Relaxed surfaces of BeIn2Te4 (I-4)

Miller indices refer to the conventional cell with roughly a = 6.0 Å, c = 12.4 Å. A slab's termination, or an adsorbate's site, needn't be the most stable one. Unless it was free, the lattice is the bulk crystal's, which may come from another functional.

A (101) slab (3 Be, 6 In and 12 Te atoms), relaxed in r2SCAN with the first 9 atoms held:
21
Lattice="6.0665 0 0 -3.0332 6.8673 0 0 0 29.5612" pbc="T T F"
Te 4.542 3.344 11.506
Te 1.81 6.238 12.613
Be 3.033 4.188 13.285
Te 1.525 2.264 13.701
In 3.033 0.084 14.645
Te -1.81 4.906 15.32
In 0 2.848 16.006
Te 4.542 0.665 16.949
Te 1.81 3.559 18.055
Te 4.857 1.987 7.111
Te 1.562 5.02 8.233
Be 5.745 0.273 8.412
In 3.142 2.808 9.054
Te 1.353 0.801 10.024
In -0.001 5.485 10.532
Be 3.065 1.562 18.701
Te -1.343 6.385 19.095
In 0.087 4.15 20.181
Te 4.202 2.215 20.849
In 2.684 6.762 20.879
Te 1.54 4.864 22.445

A (100) slab (4 Be, 8 In and 16 Te atoms), relaxed in r2SCAN:
28
Lattice="6.0665 0 0 0 12.3223 0 0 0 27.0597" pbc="T T F"
Te 4.597 10.917 7.092
Te 1.721 7.469 7.387
In 0.001 9.148 8.646
Be 2.655 6.618 9.333
In 3.409 11.814 9.338
Te 1.509 4.645 10.158
Te 4.858 1.585 10.495
Te 4.328 7.823 10.511
Te 1.33 10.722 10.746
Be 0.014 0.054 12.035
In 3 3.11 12.008
In 6.032 6.173 11.998
Te 4.564 10.803 13.245
Te 1.238 1.547 13.544
Te 1.795 7.708 13.515
Te 4.536 4.642 13.814
Be 3.019 6.215 15.025
In 3.068 0.012 15.061
In 0.033 9.271 15.051
Te 1.703 4.561 16.314
Te 4.771 1.662 16.549
Te 4.242 7.747 16.565
Te 1.524 10.806 16.901
Be 0.378 0.456 17.726
In 5.69 5.653 17.722
In 3.033 2.986 18.414
Te 1.312 1.307 19.673
Te 4.502 4.756 19.967

A (110) slab (4 Be, 8 In and 16 Te atoms), relaxed in r2SCAN with the first 14 atoms held:
28
Lattice="7.5074 0 0 -2.6053 7.0408 0 0 0 29.7686" pbc="T T F"
Te -0.162 2.467 11.46
Be 0 0 11.661
In 2.451 3.52 11.661
Te 2.532 6.337 11.863
Te -1.224 6.325 13.593
In -1.303 3.52 13.806
Te 3.602 2.473 14.019
Te 2.289 5.987 15.749
In 0 0 15.951
Be 2.451 3.52 15.951
Te 0.081 2.817 16.153
Te 3.832 2.805 17.883
In 3.754 0 18.096
Te -1.455 5.994 18.309
Te 0.295 2.83 6.701
Te 2.273 6.04 7.157
Be 2.138 3.683 7.817
In 7.227 0.478 7.921
Te 3.831 2.831 9.259
In 3.701 0.023 9.553
Te -1.471 5.95 9.731
Te -0.118 2.45 19.993
In 2.458 3.526 20.292
Be -2.587 7.031 20.292
Te 2.524 6.34 20.453
In 5.826 3.825 21.857
Te -1.354 6.461 22.273
Te 3.594 2.437 22.563

A (103) slab (4 Be, 8 In and 16 Te atoms), relaxed in r2SCAN with the first 12 atoms held:
28
Lattice="6.0665 0 0 -3.0332 10.9893 0 0 0 26.9383" pbc="T T F"
In 3.033 4.397 10.834
Te 1.223 6.524 11.256
In 3.033 8.636 11.684
Te 4.558 0.007 11.943
Be 0 1.885 12.534
Te 4.843 3.999 12.966
Te -1.525 7.999 13.972
In 0 10.363 14.235
Te 1.223 1.501 14.658
In 3.033 3.612 15.085
Te 1.525 5.973 15.344
Be 3.033 7.851 15.936
Te 4.804 0.677 6.937
Te 1.192 7.106 6.973
In 2.636 9.206 7.821
Te 4.494 4.972 8.467
In -0.296 2.521 8.656
Be 0.048 6.829 9.068
Te -1.233 8.978 9.524
Te 1.579 1.964 10.587
Te 1.824 9.989 16.35
Te 4.59 2.961 17.304
In 0.066 5.347 17.746
Te -1.849 7.466 18.091
In -0.381 9.841 18.095
Be 2.692 2.976 18.807
Te 1.659 0.957 19.419
Te 1.678 4.81 19.871
